Relaxed crystal structures

Na2MnTeO6 (P-31c), relaxed in r2SCAN+U:
{"group": "P-31c", "cell": {"a": 5.111, "c": 10.517}, "sites": [["Na", "4f", "1/3", "2/3", 0.9637], ["Mn", "2c", "1/3", "2/3", 0.25], ["Te", "2a", 0, 0, 0.25], ["O", "12i", 0.2863, 0.3379, 0.1475]]}

LiMnPd2O6 (C2/m), relaxed in r2SCAN+U:
{"group": "C2/m", "cell": {"a": 5.107, "b": 9.15, "c": 5.148, "beta": 109.17}, "sites": [["Li", "2d", 0, 0.5, 0.5], ["Mn", "2a", 0, 0, 0], ["Pd", "4g", 0, 0.3312, 0], ["O", "4i", 0.7435, 0, 0.2049], ["O", "8j", 0.2338, 0.1519, 0.21]]}

NaMnPd2O6 (C2), relaxed in r2SCAN+U:
{"group": "C2", "cell": {"a": 5.291, "b": 8.921, "c": 5.908, "beta": 109.16}, "sites": [["Na", "2b", 0, 0.167, 0.5], ["Mn", "2a", 0, -0.0073, 0], ["Pd", "2a", 0, 0.3298, 0], ["Pd", "2a", 0, 0.6612, 0], ["O", "4c", 0.719, -0.0029, 0.1912], ["O", "4c", 0.2279, 0.1571, 0.1761], ["O", "4c", 0.2353, 0.8311, 0.1794]]}

LiNi2MnO6 (C2), relaxed in r2SCAN+U:
{"group": "C2", "cell": {"a": 4.957, "b": 8.374, "c": 5.188, "beta": 108.65}, "sites": [["Li", "2b", 0, 0.5, 0.5], ["Ni", "2a", 0, -0.0228, 0], ["Mn", "2a", 0, 0.3122, 0], ["Ni", "2a", 0, 0.6446, 0], ["O", "4c", 0.7046, -0.0197, 0.211], ["O", "4c", 0.2403, 0.1416, 0.1942], ["O", "4c", 0.2335, 0.8124, 0.1952]]}

CaMnPd2O6 (C2/m), relaxed in r2SCAN+U:
{"group": "C2/m", "cell": {"a": 5.387, "b": 8.989, "c": 5.792, "beta": 108.76}, "sites": [["Ca", "2d", 0, 0.5, 0.5], ["Mn", "2a", 0, 0, 0], ["Pd", "4g", 0, 0.3307, 0], ["O", "4i", 0.7098, 0, 0.1959], ["O", "8j", 0.2492, 0.1697, 0.1949]]}

LiMnSn2O6 (C2/m), relaxed in r2SCAN+U:
{"group": "C2/m", "cell": {"a": 5.605, "b": 9.157, "c": 5.334, "beta": 112.61}, "sites": [["Li", "2d", 0, 0.5, 0.5], ["Mn", "2a", 0, 0, 0], ["Sn", "4g", 0, 0.3339, 0], ["O", "4i", 0.7063, 0, 0.2427], ["O", "8j", 0.2341, 0.1555, 0.1911]]}

Li2MnTeO6 (R3), relaxed in r2SCAN+U:
{"group": "R3", "cell": {"a": 5.014, "c": 14.262}, "sites": [["Li", "3a", 0, 0, 0.371], ["Li", "3a", 0, 0, 0.636], ["Te", "3a", 0, 0, 0.1617], ["Mn", "3a", 0, 0, 0.8393], ["O", "9b", 0.3266, 0.0316, 0.2417], ["O", "9b", 0.3468, 0.3062, 0.092]]}

Ca2MnTeO6 (P21/c), relaxed in r2SCAN+U:
{"group": "P2_1/n", "cell": {"a": 5.482, "b": 5.67, "c": 7.836, "beta": 89.67}, "sites": [["Ca", "4e", 0.9856, 0.0545, 0.2478], ["Mn", "2c", 0, 0.5, 0], ["Te", "2b", 0.5, 0, 0], ["O", "4e", 0.1004, 0.4613, 0.2647], ["O", "4e", 0.6827, 0.2813, 0.0572], ["O", "4e", 0.2143, 0.1883, 0.9527]]}
